Relaxed crystal structures

SbB3O6 (C2), relaxed in PBE:
{"group": "C2", "cell": {"a": 15, "b": 12.023, "c": 11.437, "beta": 127}, "sites": [["B", "4c", 0.0643, 0.0685, 0.1381], ["B", "4c", 0.0956, 0.2009, 0.3165], ["B", "4c", 0.2241, 0.0478, 0.391], ["Sb", "4c", 0.1384, 0.3525, 0.5522], ["O", "4c", 0.192, 0.1432, 0.4253], ["O", "4c", 0.1594, 1.0108, 0.2457], ["O", "4c", 0.0328, 0.1635, 0.1723], ["O", "4c", 0.061, 0.2917, 0.3492], ["O", "4c", 0.3163, 0.9907, 0.4972], ["O", "2a", 0, 0.0255, 0], ["O", "2b", 0, 0.4205, 0.5]]}

Hg2B6O11 (P1), relaxed in PBE:
{"group": "P1", "cell": {"a": 10.497, "b": 8.373, "c": 10.599, "alpha": 126.68, "beta": 97.67, "gamma": 101.11}, "sites": [["Hg", "1a", 0.5534, 0.2987, 0.0205], ["Hg", "1a", 0.2229, 0.9646, 0.4876], ["B", "1a", 0.0611, -0.0364, 0.8568], ["B", "1a", 0.9119, 0.1036, 0.0169], ["B", "1a", -0.0217, 0.8266, -0.0143], ["B", "1a", 0.2784, 0.0514, 0.8058], ["B", "1a", 0.8524, 0.425, 0.1085], ["B", "1a", 0.027, 0.7216, 0.1576], ["O", "1a", 0.9073, 0.9672, 0.0509], ["O", "1a", 0.0518, 0.8202, 0.884], ["O", "1a", 0.9881, 0.1014, 0.9189], ["O", "1a", 0.1376, -0.0333, 0.7626], ["O", "1a", 0.8363, 0.2338, 0.0765], ["O", "1a", -0.0287, 0.6875, 0.0148], ["O", "1a", 0.3583, 0.1393, 0.9605], ["O", "1a", 0.7437, 0.4861, 0.0968], ["O", "1a", 0.9832, 0.5631, 0.1671], ["O", "1a", 0.1311, 0.9075, 0.2817], ["O", "1a", 0.3379, 1.052, 0.6979]]}
